Relaxed structures: R-3m GeSb2Te4(0001) on P42/nmc HfO2(101)

3 cells of GeSb2Te4(0001) on 2 of HfO2(101), with [1-100] along [010]; the film is strained by −1.9% and −3.4% in the plane and +2.9% along its normal. The learned potential PET-MAD placed the film on the substrate, for up to three pairs of terminations. DFT then relaxed up to 6 Å on each side of the interface, with the rest of the substrate held and the rest of the film rigid, and the same atoms of each slab alone.

The strained slab of R-3m GeSb2Te4(0001) alone (6 Ge, 12 Sb and 24 Te atoms), relaxed in r2SCAN+rVV10:
42
Lattice="-7.1284 0 0 -3.5642 -6.265 0 0 0 38.4" pbc="T T F"
Te -5.633 -4.216 6.622
Te -2.068 -2.128 6.622
Te -5.633 -0.039 6.622
Sb -3.244 -4.219 8.362
Sb -6.807 -2.131 8.361
Sb -3.243 -0.043 8.361
Te -7.98 -4.218 10.423
Te -4.416 -2.13 10.423
Te -0.852 -0.042 10.423
Ge -5.587 -4.223 12.134
Ge -2.023 -2.135 12.134
Ge -5.587 -0.047 12.134
Te -3.208 -4.22 13.865
Te -6.773 -2.132 13.865
Te -3.208 -0.043 13.865
Sb -7.957 -4.223 15.926
Sb -4.392 -2.135 15.926
Sb -0.828 -0.046 15.926
Te -5.571 -4.22 17.675
Te -2.007 -2.131 17.675
Te -5.571 -0.043 17.675
Te -3.227 -4.221 20.732
Te -6.791 -2.133 20.732
Te -3.227 -0.045 20.732
Sb -7.969 -4.221 22.482
Sb -4.405 -2.132 22.482
Sb -0.841 -0.044 22.482
Te -5.593 -4.221 24.543
Te -2.029 -2.132 24.543
Te -5.593 -0.044 24.543
Ge -3.211 -4.223 26.277
Ge -6.776 -2.135 26.277
Ge -3.211 -0.047 26.277
Te -7.948 -4.219 27.974
Te -4.384 -2.13 27.974
Te -0.819 -0.042 27.974
Sb -5.556 -4.222 30.038
Sb -1.992 -2.134 30.038
Sb -5.556 -0.045 30.038
Te -3.169 -4.22 31.785
Te -6.733 -2.132 31.785
Te -3.169 -0.043 31.785
